Relaxed structures from a DFT study of interstitial N at the Σ3 (111)[1-10] symmetric tilt grain boundary in CsCl-type IrAl

They can include metastable forms and reference structures, such as a clean host or a free molecule. Learned potentials proposed many of the starting structures, and made any amorphous part.

A periodic cell (Al64Ir64N), relaxed in r2SCAN with the first 20 atoms held:
129
Lattice="8.4672 0 0 4.2336 7.3328 0 0 0 28.9184" pbc="T T T"
Al 3.175 0.611 0
Al 7.409 0.611 0
Al 5.292 4.277 0
Al 9.526 4.277 0
Ir 3.175 3.055 1.289
Ir 7.409 3.055 1.289
Ir 5.292 6.722 1.289
Ir 9.526 6.722 1.289
Al 1.058 1.833 1.959
Al 5.292 1.833 1.959
Al 3.175 5.5 1.959
Al 7.409 5.5 1.959
Al 1.058 1.833 26.959
Al 5.292 1.833 26.959
Al 3.175 5.5 26.959
Al 7.409 5.5 26.959
Ir 3.175 3.055 27.63
Ir 7.409 3.055 27.63
Ir 5.292 6.722 27.63
Ir 9.526 6.722 27.63
Ir 3.175 0.611 2.966
Ir 7.408 0.611 2.967
Ir 5.292 4.278 2.966
Ir 9.525 4.278 2.965
Al 3.175 3.056 3.781
Al 7.409 3.057 3.783
Al 5.293 6.722 3.783
Al 9.525 6.722 3.783
Ir 1.058 1.834 4.656
Ir 5.292 1.834 4.655
Ir 3.175 5.5 4.656
Ir 7.409 5.5 4.659
Al 3.175 0.611 5.487
Al 7.409 0.612 5.488
Al 5.293 4.279 5.486
Al 9.525 4.279 5.485
Ir 3.176 3.057 6.368
Ir 7.409 3.059 6.371
Ir 5.294 6.722 6.372
Ir 9.524 6.722 6.372
Al 1.058 1.833 7.221
Al 5.294 1.833 7.218
Al 7.409 5.501 7.239
Al 11.643 5.504 7.221
Ir 3.175 0.614 8.074
Ir 7.41 0.613 8.072
Ir 5.29 4.281 8.073
Ir 9.529 4.278 8.072
Al 3.178 3.055 8.953
Al 7.409 3.063 8.961
Al 5.296 6.723 8.97
Al 9.523 6.721 8.968
Ir 5.297 1.832 9.776
Ir 9.522 1.833 9.784
Ir 7.41 5.504 9.802
Ir 11.642 5.506 9.784
Al 3.17 0.606 10.67
Al 7.411 0.609 10.661
Al 5.304 4.282 10.668
Al 9.529 4.287 10.657
Ir 3.185 3.051 11.449
Ir 7.421 3.082 11.48
Ir 5.301 6.711 11.498
Ir 9.5 6.724 11.5
Al 5.272 1.855 12.424
Al 1.074 1.819 12.462
Al 11.62 5.536 12.457
Al 7.403 5.454 12.752
Ir 7.402 0.653 13.135
Ir 9.646 4.221 13.137
Ir 3.185 0.612 13.176
Ir 5.185 4.29 13.171
Al 7.066 2.895 14.46
Al 3.145 3.043 14.46
N 8.063 4.505 14.459
Al 5.206 6.782 14.459
Al 9.606 6.984 14.459
Ir 3.184 0.611 15.742
Ir 5.185 4.289 15.748
Ir 7.402 0.652 15.784
Ir 9.645 4.221 15.782
Al 7.402 5.454 16.168
Al 1.073 1.818 16.456
Al 5.271 1.855 16.495
Al 11.62 5.536 16.461
Ir 7.42 3.081 17.439
Ir 5.3 6.71 17.42
Ir 9.5 6.723 17.419
Ir 3.184 3.051 17.469
Al 3.17 0.606 18.248
Al 7.41 0.608 18.258
Al 5.303 4.281 18.251
Al 9.528 4.287 18.262
Ir 5.297 1.832 19.143
Ir 9.522 1.833 19.135
Ir 7.41 5.503 19.117
Ir 11.642 5.505 19.134
Al 5.296 6.722 19.948
Al 3.178 3.054 19.965
Al 7.409 3.062 19.957
Al 9.523 6.721 19.951
Ir 3.174 0.613 20.845
Ir 7.41 0.612 20.847
Ir 5.29 4.28 20.845
Ir 9.528 4.278 20.847
Al 1.057 1.832 21.698
Al 5.294 1.833 21.701
Al 7.409 5.501 21.68
Al 11.643 5.503 21.698
Ir 7.409 3.058 22.547
Ir 5.294 6.722 22.547
Ir 9.524 6.721 22.547
Ir 3.176 3.056 22.551
Al 3.175 0.611 23.432
Al 7.409 0.612 23.431
Al 5.293 4.279 23.433
Al 9.525 4.279 23.434
Ir 1.058 1.833 24.262
Ir 5.292 1.833 24.263
Ir 3.175 5.5 24.263
Ir 7.409 5.5 24.259
Al 3.175 3.056 25.137
Al 7.409 3.056 25.136
Al 5.293 6.722 25.136
Al 9.525 6.722 25.136
Ir 3.175 0.611 25.953
Ir 7.408 0.611 25.952
Ir 5.292 4.278 25.953
Ir 9.525 4.277 25.953

A periodic cell (Al64Ir64N), relaxed in r2SCAN with the first 20 atoms held:
129
Lattice="8.4672 0 0 4.2336 7.3328 0 0 0 28.9184" pbc="T T T"
Al 3.175 0.611 0
Al 7.409 0.611 0
Al 5.292 4.277 0
Al 9.526 4.277 0
Ir 3.175 3.055 1.289
Ir 7.409 3.055 1.289
Ir 5.292 6.722 1.289
Ir 9.526 6.722 1.289
Al 1.058 1.833 1.959
Al 5.292 1.833 1.959
Al 3.175 5.5 1.959
Al 7.409 5.5 1.959
Al 1.058 1.833 26.959
Al 5.292 1.833 26.959
Al 3.175 5.5 26.959
Al 7.409 5.5 26.959
Ir 3.175 3.055 27.63
Ir 7.409 3.055 27.63
Ir 5.292 6.722 27.63
Ir 9.526 6.722 27.63
Ir 3.173 0.609 2.964
Ir 7.406 0.61 2.965
Ir 5.29 4.276 2.964
Ir 9.523 4.277 2.963
Al 3.173 3.054 3.778
Al 7.406 3.054 3.779
Al 5.289 6.721 3.779
Al 9.523 6.72 3.78
Ir 5.289 1.831 4.655
Ir 9.522 1.831 4.653
Ir 7.404 5.497 4.655
Ir 11.639 5.498 4.655
Al 3.172 0.609 5.478
Al 7.404 0.608 5.483
Al 5.288 4.275 5.481
Al 9.522 4.276 5.478
Ir 3.17 3.053 6.365
Ir 7.405 3.05 6.368
Ir 5.286 6.721 6.368
Ir 9.52 6.719 6.371
Al 5.288 1.832 7.218
Al 9.519 1.829 7.212
Al 7.404 5.497 7.216
Al 11.639 5.497 7.218
Ir 3.169 0.609 8.065
Ir 7.399 0.605 8.081
Ir 5.289 4.276 8.069
Ir 9.52 4.273 8.065
Al 3.167 3.051 8.94
Al 7.404 3.052 8.951
Al 5.286 6.72 8.951
Al 9.525 6.721 8.964
Ir 5.284 1.841 9.788
Ir 9.523 1.832 9.788
Ir 3.178 5.488 9.788
Ir 7.404 5.497 9.783
Al 3.18 0.593 10.627
Al 9.512 4.291 10.627
Al 7.389 0.599 10.668
Al 5.304 4.284 10.664
Ir 3.208 3.074 11.491
Ir 7.416 3.062 11.478
Ir 5.301 6.725 11.477
Ir 9.527 6.722 11.493
Al 9.375 1.746 12.384
Al 5.354 1.859 12.505
Al 3.229 5.541 12.505
Al 7.429 5.511 12.525
Ir 3.27 0.614 13.116
Ir 9.576 4.358 13.117
Ir 7.387 0.599 13.197
Ir 5.329 4.299 13.166
N 2.283 2.54 13.321
Al 9.451 6.678 14.434
Al 7.396 3.1 14.512
Al 5.324 6.688 14.512
Al 3.275 3.113 14.782
Ir 7.435 0.626 15.748
Ir 3.187 0.589 15.78
Ir 5.316 4.291 15.774
Ir 9.513 4.299 15.78
Al 1.073 1.842 16.428
Al 5.315 1.824 16.434
Al 11.646 5.523 16.434
Al 7.431 5.513 16.463
Ir 7.415 3.061 17.442
Ir 5.3 6.725 17.442
Ir 9.563 6.743 17.449
Ir 3.192 3.065 17.452
Al 3.189 0.617 18.26
Al 7.43 0.623 18.258
Al 5.307 4.286 18.27
Al 9.538 4.286 18.26
Ir 1.074 1.842 19.133
Ir 5.302 1.843 19.139
Ir 3.189 5.503 19.139
Ir 7.425 5.509 19.136
Al 3.187 3.062 19.978
Al 7.421 3.061 19.962
Al 5.303 6.729 19.962
Al 9.54 6.73 19.965
Ir 7.42 0.618 20.849
Ir 3.186 0.616 20.851
Ir 5.305 4.285 20.854
Ir 9.535 4.284 20.851
Al 1.068 1.838 21.7
Al 5.302 1.838 21.701
Al 3.184 5.506 21.701
Al 7.419 5.505 21.703
Ir 3.183 3.06 22.555
Ir 7.417 3.06 22.552
Ir 5.3 6.727 22.552
Ir 9.534 6.727 22.553
Al 3.182 0.615 23.438
Al 7.415 0.615 23.437
Al 5.299 4.281 23.439
Al 9.532 4.281 23.438
Ir 1.063 1.836 24.265
Ir 5.297 1.836 24.265
Ir 3.18 5.503 24.265
Ir 7.414 5.502 24.266
Al 3.179 3.058 25.14
Al 7.413 3.058 25.139
Al 5.296 6.724 25.139
Al 9.53 6.724 25.139
Ir 3.178 0.612 25.956
Ir 7.411 0.612 25.955
Ir 5.294 4.279 25.956
Ir 9.528 4.279 25.956

A periodic cell (Al64Ir64N), relaxed in r2SCAN with the first 20 atoms held:
129
Lattice="8.4672 0 0 4.2336 7.3328 0 0 0 28.9184" pbc="T T T"
Al 3.175 0.611 0
Al 7.409 0.611 0
Al 5.292 4.277 0
Al 9.526 4.277 0
Ir 3.175 3.055 1.289
Ir 7.409 3.055 1.289
Ir 5.292 6.722 1.289
Ir 9.526 6.722 1.289
Al 1.058 1.833 1.959
Al 5.292 1.833 1.959
Al 3.175 5.5 1.959
Al 7.409 5.5 1.959
Al 1.058 1.833 26.959
Al 5.292 1.833 26.959
Al 3.175 5.5 26.959
Al 7.409 5.5 26.959
Ir 3.175 3.055 27.63
Ir 7.409 3.055 27.63
Ir 5.292 6.722 27.63
Ir 9.526 6.722 27.63
Ir 3.176 0.612 2.966
Ir 7.41 0.612 2.966
Ir 5.292 4.278 2.966
Ir 9.526 4.278 2.966
Al 3.176 3.056 3.783
Al 7.411 3.056 3.783
Al 5.293 6.724 3.784
Al 9.527 6.723 3.782
Ir 1.06 1.835 4.66
Ir 5.293 1.835 4.656
Ir 3.177 5.501 4.655
Ir 7.41 5.501 4.656
Al 3.176 0.614 5.485
Al 7.411 0.614 5.487
Al 5.294 4.28 5.488
Al 9.527 4.279 5.487
Ir 3.176 3.057 6.371
Ir 7.412 3.057 6.372
Ir 5.294 6.726 6.372
Ir 9.528 6.725 6.368
Al 1.06 1.836 7.239
Al 5.295 1.838 7.222
Al 3.179 5.502 7.218
Al 7.409 5.501 7.22
Ir 3.18 0.613 8.072
Ir 7.41 0.615 8.074
Ir 5.295 4.281 8.072
Ir 9.526 4.282 8.073
Al 3.174 3.057 8.962
Al 7.414 3.056 8.971
Al 5.295 6.73 8.969
Al 9.532 6.725 8.953
Ir 1.06 1.836 9.802
Ir 5.295 1.842 9.785
Ir 3.183 5.502 9.777
Ir 7.408 5.503 9.784
Al 3.173 0.61 10.656
Al 7.415 0.624 10.671
Al 5.3 4.284 10.662
Al 9.533 4.271 10.668
Ir 9.539 6.722 11.449
Ir 3.164 3.04 11.482
Ir 7.428 3.059 11.499
Ir 5.283 6.75 11.499
Al 11.62 5.514 12.426
Al 5.318 1.833 12.466
Al 7.371 5.504 12.457
Al 1.104 1.869 12.754
Ir 3.288 0.537 13.136
Ir 5.258 4.27 13.137
Ir 7.422 0.611 13.177
Ir 9.468 4.371 13.172
N 2.256 1.771 14.459
Al 7.325 3.119 14.459
Al 3.148 3.442 14.459
Al 5.133 6.538 14.46
Al 9.531 6.769 14.46
Ir 7.422 0.61 15.742
Ir 9.468 4.37 15.747
Ir 3.287 0.536 15.783
Ir 5.258 4.269 15.782
Al 1.103 1.868 16.165
Al 5.318 1.832 16.453
Al 7.371 5.503 16.462
Al 11.62 5.513 16.493
Ir 3.164 3.039 17.437
Ir 7.428 3.058 17.42
Ir 5.283 6.748 17.419
Ir 9.538 6.72 17.469
Al 7.415 0.623 18.248
Al 3.173 0.609 18.262
Al 5.3 4.282 18.257
Al 9.533 4.27 18.25
Ir 1.061 1.835 19.117
Ir 5.295 1.841 19.134
Ir 3.183 5.501 19.142
Ir 7.408 5.501 19.135
Al 7.415 3.055 19.948
Al 3.174 3.056 19.956
Al 5.295 6.729 19.95
Al 9.532 6.724 19.965
Ir 3.18 0.612 20.847
Ir 7.41 0.614 20.845
Ir 5.295 4.28 20.846
Ir 9.526 4.281 20.845
Al 1.061 1.835 21.679
Al 5.295 1.837 21.697
Al 3.18 5.501 21.7
Al 7.409 5.5 21.698
Ir 3.176 3.056 22.547
Ir 7.412 3.056 22.547
Ir 5.294 6.726 22.547
Ir 9.528 6.724 22.551
Al 3.176 0.613 23.433
Al 7.411 0.613 23.431
Al 5.294 4.279 23.431
Al 9.527 4.278 23.432
Ir 1.06 1.834 24.259
Ir 5.293 1.835 24.263
Ir 3.177 5.5 24.263
Ir 7.41 5.501 24.263
Al 3.176 3.056 25.136
Al 7.411 3.056 25.135
Al 5.293 6.723 25.135
Al 9.527 6.723 25.137
Ir 3.176 0.611 25.953
Ir 7.41 0.612 25.953
Ir 5.292 4.278 25.953
Ir 9.526 4.278 25.953

A slab (Al64Ir64N), relaxed in r2SCAN with the first 20 atoms held:
129
Lattice="8.4672 0 0 4.2336 7.3328 0 0 0 40.12" pbc="T T F"
Al 5.289 1.839 17.598
Al 9.523 1.839 17.598
Al 7.406 5.506 17.598
Al 11.639 5.506 17.598
Ir 3.172 3.061 18.259
Ir 7.406 3.061 18.259
Ir 5.289 6.728 18.259
Ir 9.523 6.728 18.259
Al 3.172 0.617 19.563
Al 7.406 0.617 19.563
Al 5.289 4.283 19.563
Al 9.523 4.283 19.563
Ir 3.172 3.061 20.841
Ir 7.406 3.061 20.841
Ir 5.289 6.728 20.841
Ir 9.523 6.728 20.841
Al 5.289 1.839 21.519
Al 9.523 1.839 21.519
Al 7.406 5.506 21.519
Al 11.639 5.506 21.519
N 1.959 2.36 5.661
Ir 3.039 0.926 6.425
Ir 9.725 4.012 6.424
Ir 7.29 0.55 6.474
Ir 5.363 4.323 6.511
Al 7.495 5.555 6.925
Al 5.278 1.857 7.077
Al 3.185 5.486 7.077
Al 9.313 1.717 7.216
Ir 7.407 3.091 8.037
Ir 5.317 6.712 8.037
Ir 9.47 6.696 7.98
Ir 3.211 3.082 8.136
Al 3.185 0.608 8.855
Al 7.389 0.606 8.877
Al 5.293 4.284 8.9
Al 9.522 4.297 8.854
Ir 7.407 5.505 9.748
Ir 5.295 1.837 9.758
Ir 9.522 1.838 9.775
Ir 11.641 5.51 9.758
Al 9.523 6.727 10.539
Al 3.175 3.062 10.603
Al 7.41 3.061 10.565
Al 5.292 6.729 10.565
Ir 3.174 0.616 11.473
Ir 7.402 0.614 11.475
Ir 5.296 4.286 11.484
Ir 9.524 4.284 11.473
Al 5.293 1.837 12.322
Al 9.521 1.837 12.331
Al 7.41 5.507 12.312
Al 11.64 5.509 12.322
Ir 3.175 3.062 13.181
Ir 7.408 3.061 13.176
Ir 5.291 6.729 13.176
Ir 9.521 6.726 13.169
Al 3.174 0.615 14.059
Al 7.407 0.617 14.059
Al 5.292 4.285 14.064
Al 9.523 4.285 14.059
Ir 5.29 1.839 14.89
Ir 9.525 1.84 14.893
Ir 7.407 5.506 14.889
Ir 11.64 5.506 14.89
Al 3.173 3.061 15.767
Al 7.407 3.062 15.764
Al 5.29 6.728 15.763
Al 9.523 6.728 15.761
Ir 3.174 0.617 16.582
Ir 7.406 0.618 16.581
Ir 5.29 4.285 16.583
Ir 9.523 4.285 16.582
Ir 3.172 0.617 22.521
Ir 7.406 0.617 22.521
Ir 5.289 4.283 22.521
Ir 9.523 4.283 22.521
Al 3.172 3.059 23.339
Al 7.406 3.059 23.339
Al 5.289 6.726 23.339
Al 9.523 6.726 23.339
Ir 5.289 1.837 24.214
Ir 9.523 1.837 24.214
Ir 7.406 5.503 24.214
Ir 11.64 5.503 24.214
Al 3.172 0.614 25.048
Al 7.406 0.614 25.048
Al 5.289 4.28 25.048
Al 9.523 4.28 25.048
Ir 3.172 3.057 25.925
Ir 7.406 3.057 25.925
Ir 5.289 6.724 25.925
Ir 9.523 6.724 25.925
Al 5.289 1.835 26.792
Al 9.523 1.835 26.792
Al 7.406 5.501 26.792
Al 11.639 5.501 26.792
Ir 3.172 0.611 27.632
Ir 7.406 0.611 27.632
Ir 5.289 4.278 27.632
Ir 9.523 4.278 27.632
Al 3.172 3.055 28.51
Al 7.406 3.055 28.51
Al 5.289 6.722 28.51
Al 9.523 6.722 28.51
Ir 5.289 1.832 29.347
Ir 9.523 1.832 29.347
Ir 7.406 5.498 29.347
Ir 11.639 5.498 29.347
Al 3.172 0.61 30.26
Al 7.406 0.61 30.261
Al 5.289 4.277 30.261
Al 9.523 4.277 30.261
Ir 3.172 3.054 31.019
Ir 7.406 3.054 31.019
Ir 5.289 6.72 31.019
Ir 9.523 6.72 31.019
Al 5.289 1.833 32.159
Al 9.522 1.833 32.159
Al 7.406 5.5 32.159
Al 11.639 5.5 32.159
Ir 3.172 0.612 32.749
Ir 7.406 0.612 32.749
Ir 5.289 4.278 32.749
Ir 9.523 4.278 32.749
Al 3.172 3.053 33.624
Al 7.406 3.052 33.624
Al 5.289 6.719 33.624
Al 9.522 6.719 33.624

A slab (Al64Ir64N), relaxed in r2SCAN with the first 20 atoms held:
129
Lattice="8.4672 0 0 4.2336 7.3328 0 0 0 40.12" pbc="T T F"
Al 5.289 1.839 17.598
Al 9.523 1.839 17.598
Al 7.406 5.506 17.598
Al 11.639 5.506 17.598
Ir 3.172 3.061 18.259
Ir 7.406 3.061 18.259
Ir 5.289 6.728 18.259
Ir 9.523 6.728 18.259
Al 3.172 0.617 19.563
Al 7.406 0.617 19.563
Al 5.289 4.283 19.563
Al 9.523 4.283 19.563
Ir 3.172 3.061 20.841
Ir 7.406 3.061 20.841
Ir 5.289 6.728 20.841
Ir 9.523 6.728 20.841
Al 5.289 1.839 21.519
Al 9.523 1.839 21.519
Al 7.406 5.506 21.519
Al 11.639 5.506 21.519
Ir 3.172 0.621 6.493
Ir 7.405 0.621 6.493
Ir 5.288 4.287 6.493
Ir 9.522 4.288 6.493
Al 5.288 1.842 7.069
Al 9.522 1.842 7.069
Al 7.405 5.508 7.069
Al 11.639 5.508 7.069
Ir 3.172 3.064 8.054
Ir 7.405 3.064 8.055
Ir 5.289 6.73 8.054
Ir 9.522 6.73 8.054
Al 3.172 0.619 8.881
Al 7.405 0.619 8.881
Al 5.289 4.285 8.881
Al 9.522 4.285 8.881
Ir 5.289 1.841 9.761
Ir 9.522 1.841 9.761
Ir 7.405 5.508 9.761
Ir 11.639 5.508 9.761
Al 3.172 3.063 10.567
Al 7.405 3.063 10.567
Al 5.289 6.729 10.567
Al 9.522 6.729 10.567
Ir 3.172 0.619 11.479
Ir 7.405 0.619 11.479
Ir 5.289 4.285 11.479
Ir 9.522 4.285 11.479
Al 5.289 1.84 12.321
Al 9.522 1.84 12.321
Al 7.405 5.507 12.321
Al 11.639 5.507 12.321
Ir 3.172 3.062 13.176
Ir 7.405 3.062 13.176
Ir 5.289 6.729 13.176
Ir 9.522 6.729 13.176
Al 3.172 0.618 14.061
Al 7.406 0.618 14.061
Al 5.289 4.284 14.061
Al 9.522 4.284 14.061
Ir 5.289 1.84 14.89
Ir 9.522 1.84 14.89
Ir 7.406 5.507 14.89
Ir 11.639 5.507 14.89
Al 3.172 3.062 15.764
Al 7.406 3.062 15.764
Al 5.289 6.728 15.764
Al 9.523 6.728 15.764
Ir 3.172 0.618 16.581
Ir 7.406 0.618 16.581
Ir 5.289 4.285 16.582
Ir 9.523 4.285 16.582
Ir 3.172 0.616 22.522
Ir 7.406 0.617 22.522
Ir 5.289 4.283 22.521
Ir 9.523 4.282 22.524
Al 3.173 3.059 23.34
Al 7.406 3.059 23.34
Al 5.289 6.725 23.338
Al 9.523 6.725 23.338
Ir 5.289 1.836 24.215
Ir 9.523 1.837 24.215
Ir 7.406 5.503 24.215
Ir 11.64 5.503 24.215
Al 3.173 0.614 25.046
Al 7.406 0.614 25.046
Al 5.289 4.278 25.045
Al 9.523 4.278 25.052
Ir 3.176 3.054 25.928
Ir 7.403 3.054 25.928
Ir 5.29 6.723 25.926
Ir 9.523 6.724 25.925
Al 5.29 1.833 26.798
Al 9.523 1.837 26.787
Al 7.41 5.496 26.79
Al 11.636 5.496 26.79
Ir 3.176 0.61 27.634
Ir 7.403 0.61 27.634
Ir 5.29 4.275 27.632
Ir 9.523 4.273 27.635
Al 3.175 3.055 28.526
Al 7.404 3.055 28.526
Al 5.29 6.723 28.497
Al 9.523 6.717 28.504
Ir 9.523 1.845 29.339
Ir 7.417 5.49 29.35
Ir 11.63 5.49 29.35
Ir 5.29 1.831 29.375
Al 3.167 0.613 30.247
Al 7.413 0.613 30.246
Al 5.29 4.292 30.223
Al 9.523 4.264 30.293
Ir 5.29 6.747 30.975
Ir 9.523 6.709 31.018
Ir 3.188 3.047 31.067
Ir 7.391 3.048 31.068
Al 1.056 1.815 32.114
Al 7.462 5.474 32.114
Al 11.585 5.474 32.113
Al 5.29 1.805 32.204
Ir 3.168 0.555 32.73
Ir 7.412 0.555 32.73
Ir 5.29 4.493 32.668
Ir 9.524 4.202 32.814
Al 9.524 6.643 33.617
Al 5.29 6.805 33.577
Al 3.357 2.893 33.722
Al 7.222 2.893 33.722
N 5.29 2.88 33.933

A slab (Al64Ir64N), relaxed in r2SCAN with the first 20 atoms held:
129
Lattice="8.4672 0 0 4.2336 7.3328 0 0 0 40.12" pbc="T T F"
Al 5.289 1.839 17.598
Al 9.523 1.839 17.598
Al 7.406 5.506 17.598
Al 11.639 5.506 17.598
Ir 3.172 3.061 18.259
Ir 7.406 3.061 18.259
Ir 5.289 6.728 18.259
Ir 9.523 6.728 18.259
Al 3.172 0.617 19.563
Al 7.406 0.617 19.563
Al 5.289 4.283 19.563
Al 9.523 4.283 19.563
Ir 3.172 3.061 20.841
Ir 7.406 3.061 20.841
Ir 5.289 6.728 20.841
Ir 9.523 6.728 20.841
Al 5.289 1.839 21.519
Al 9.523 1.839 21.519
Al 7.406 5.506 21.519
Al 11.639 5.506 21.519
Ir 3.172 0.618 6.494
Ir 7.406 0.618 6.494
Ir 5.289 4.285 6.494
Ir 9.523 4.285 6.494
Al 5.289 1.839 7.07
Al 9.523 1.839 7.07
Al 7.406 5.506 7.07
Al 11.639 5.506 7.07
Ir 3.172 3.061 8.055
Ir 7.406 3.061 8.055
Ir 5.289 6.728 8.055
Ir 9.523 6.728 8.055
Al 3.172 0.616 8.882
Al 7.406 0.616 8.882
Al 5.289 4.283 8.882
Al 9.523 4.283 8.882
Ir 5.289 1.839 9.762
Ir 9.523 1.839 9.762
Ir 7.406 5.505 9.762
Ir 11.639 5.505 9.762
Al 3.172 3.06 10.568
Al 7.406 3.06 10.568
Al 5.289 6.727 10.568
Al 9.523 6.727 10.568
Ir 3.172 0.616 11.48
Ir 7.406 0.616 11.48
Ir 5.289 4.283 11.48
Ir 9.523 4.283 11.48
Al 5.289 1.838 12.322
Al 9.523 1.838 12.322
Al 7.406 5.505 12.321
Al 11.639 5.505 12.322
Ir 3.172 3.06 13.176
Ir 7.406 3.06 13.176
Ir 5.289 6.727 13.176
Ir 9.523 6.727 13.176
Al 3.172 0.616 14.061
Al 7.406 0.616 14.061
Al 5.289 4.283 14.061
Al 9.523 4.283 14.061
Ir 5.289 1.839 14.891
Ir 9.523 1.839 14.891
Ir 7.406 5.505 14.891
Ir 11.639 5.505 14.891
Al 3.172 3.061 15.764
Al 7.406 3.061 15.764
Al 5.289 6.727 15.764
Al 9.523 6.727 15.764
Ir 3.172 0.617 16.582
Ir 7.406 0.618 16.582
Ir 5.289 4.284 16.582
Ir 9.523 4.284 16.582
Ir 3.172 0.618 22.522
Ir 7.407 0.617 22.522
Ir 5.289 4.284 22.522
Ir 9.523 4.284 22.523
Al 3.173 3.06 23.338
Al 7.407 3.06 23.338
Al 5.289 6.726 23.338
Al 9.523 6.726 23.338
Ir 5.29 1.838 24.214
Ir 9.524 1.838 24.217
Ir 7.406 5.504 24.215
Ir 11.641 5.504 24.217
Al 3.174 0.614 25.046
Al 7.406 0.615 25.046
Al 5.29 4.282 25.047
Al 9.524 4.282 25.046
Ir 3.173 3.058 25.928
Ir 7.408 3.058 25.928
Ir 5.291 6.726 25.928
Ir 9.525 6.725 25.928
Al 5.291 1.836 26.785
Al 9.524 1.836 26.791
Al 7.408 5.502 26.785
Al 11.64 5.502 26.794
Ir 3.178 0.61 27.638
Ir 7.406 0.611 27.636
Ir 5.29 4.28 27.637
Ir 9.525 4.282 27.635
Al 3.172 3.06 28.508
Al 7.412 3.054 28.509
Al 5.287 6.724 28.508
Al 9.522 6.725 28.514
Ir 5.302 1.846 29.354
Ir 9.522 1.836 29.351
Ir 7.403 5.485 29.353
Ir 11.637 5.502 29.369
Al 3.164 0.618 30.235
Al 7.412 0.609 30.254
Al 5.292 4.278 30.255
Al 9.529 4.276 30.254
Ir 7.428 3.043 31.048
Ir 3.172 3.06 31.028
Ir 5.287 6.723 31.027
Ir 9.502 6.735 31.017
Al 5.273 1.84 32.081
Al 3.231 5.467 32.143
Al 7.395 5.515 32.081
Al 9.469 1.867 32.198
Ir 3.11 0.65 32.74
Ir 7.342 0.608 32.739
Ir 9.495 4.337 32.738
Ir 5.321 4.263 32.751
Al 3.261 3.024 33.599
Al 7.385 3.065 33.607
Al 5.362 6.664 33.598
Al 9.234 6.896 33.727
N 10.801 5.984 33.763
